Relaxed structures: Si0.375Ge0.625/Si0.96875Ge0.03125 on Ge(110)

Each layer is strained to the substrate's lattice, and an alloy is one quasirandom cell.

A superlattice of the two layers (Ge42Si86), relaxed in r2SCAN:
128
Lattice="7.9903 0 0 0 11.3 0 0 0 30.7637" pbc="T T T"
Si 3.999 0.02 0.94
Ge 1.993 4.219 0.946
Ge 0 5.677 0.942
Ge 5.999 9.934 0.928
Si 7.987 0.031 0.96
Ge 5.998 4.205 0.992
Ge 3.995 5.655 0.988
Ge 1.993 9.921 0.977
Ge 4.029 1.384 2.929
Ge 1.998 2.79 2.933
Ge 0.027 7.112 2.929
Ge 5.995 8.533 2.95
Ge 7.957 1.386 2.956
Si 5.993 2.815 2.962
Ge 3.969 7.111 2.959
Si 1.996 8.526 2.957
Ge 1.998 4.209 4.919
Si 5.992 4.214 4.864
Ge 4.02 5.631 4.922
Ge 7.966 5.615 4.87
Si 2 9.921 4.865
Si 5.992 9.945 4.897
Si 0.004 11.271 4.92
Si 3.992 11.26 4.877
Si 0.027 1.385 6.832
Ge 3.967 1.387 6.825
Si 1.971 2.767 6.837
Ge 6.021 2.788 6.81
Si 4.003 7.079 6.835
Ge 7.981 7.081 6.823
Ge 2.027 8.484 6.808
Ge 5.963 8.492 6.813
Si 0.001 0.021 8.77
Si 3.996 0.007 8.794
Ge 1.997 4.209 8.765
Ge 5.992 4.218 8.818
Ge 0.004 5.651 8.802
Ge 3.991 5.668 8.776
Ge 1.999 9.924 8.816
Ge 5.993 9.949 8.785
Ge 4.028 1.388 10.761
Ge 7.959 1.389 10.76
Ge 2.002 2.791 10.761
Si 5.989 2.814 10.777
Ge 0.029 7.109 10.769
Ge 3.967 7.108 10.769
Si 1.995 8.52 10.781
Ge 5.996 8.525 10.785
Ge 1.997 4.208 12.748
Si 5.992 4.212 12.678
Ge 4.02 5.633 12.734
Ge 7.965 5.617 12.709
Si 1.999 9.916 12.689
Si 5.992 9.937 12.734
Si 0.004 11.275 12.73
Si 3.993 11.26 12.706
Si 0.025 1.385 14.647
Ge 6.021 2.808 14.64
Ge 2.027 8.483 14.642
Ge 3.969 1.387 14.655
Si 1.97 2.786 14.686
Si 4.002 7.055 14.672
Ge 7.981 7.058 14.684
Ge 5.962 8.494 14.667
Si 1.996 4.238 16.569
Si 5.992 4.259 16.579
Si 0.002 5.609 16.605
Si 3.991 5.625 16.558
Si 2 9.911 16.594
Si 5.991 9.923 16.606
Si 0.003 11.281 16.566
Si 3.992 11.27 16.61
Si 0.001 1.434 18.447
Si 3.993 7.072 18.446
Si 3.994 1.433 18.472
Si 1.997 2.805 18.462
Si 5.993 2.805 18.457
Si 0.002 7.073 18.471
Si 5.994 8.45 18.465
Si 1.995 8.45 18.464
Si 1.994 4.248 20.347
Si 5.996 4.246 20.347
Si 3.995 5.612 20.318
Si 1.992 9.908 20.345
Si 5.998 9.906 20.346
Si 7.989 11.292 20.337
Si 0 5.633 20.358
Si 3.996 11.282 20.355
Si 0 1.426 22.238
Si 3.995 1.425 22.245
Si 1.998 2.807 22.239
Si 5.992 2.807 22.241
Si 0 7.08 22.244
Ge 3.995 7.083 22.234
Si 1.97 8.482 22.242
Si 6.02 8.482 22.241
Si 1.995 4.247 24.131
Si 5.995 4.247 24.136
Si 0 5.634 24.131
Si 3.995 5.613 24.149
Si 1.993 9.907 24.139
Si 5.997 9.908 24.135
Si 0 11.29 24.138
Si 3.995 11.284 24.137
Si 0 1.432 26.026
Si 3.995 1.429 26.026
Si 1.994 2.805 26.018
Si 5.996 2.805 26.027
Si 0 7.075 26.019
Si 3.996 7.071 26.019
Si 1.997 8.455 26.025
Si 5.993 8.455 26.017
Si 1.995 4.249 27.903
Si 5.996 4.247 27.917
Si 0 5.631 27.906
Si 3.995 5.61 27.889
Si 1.993 9.913 27.907
Si 5.997 9.914 27.894
Si 0 11.287 27.911
Si 3.996 11.28 27.912
Si 0.002 1.427 29.806
Si 3.994 1.427 29.799
Si 1.998 2.787 29.773
Si 5.993 2.788 29.796
Si 0 7.104 29.766
Ge 3.997 7.107 29.778
Si 1.971 8.483 29.792
Si 6.021 8.479 29.771
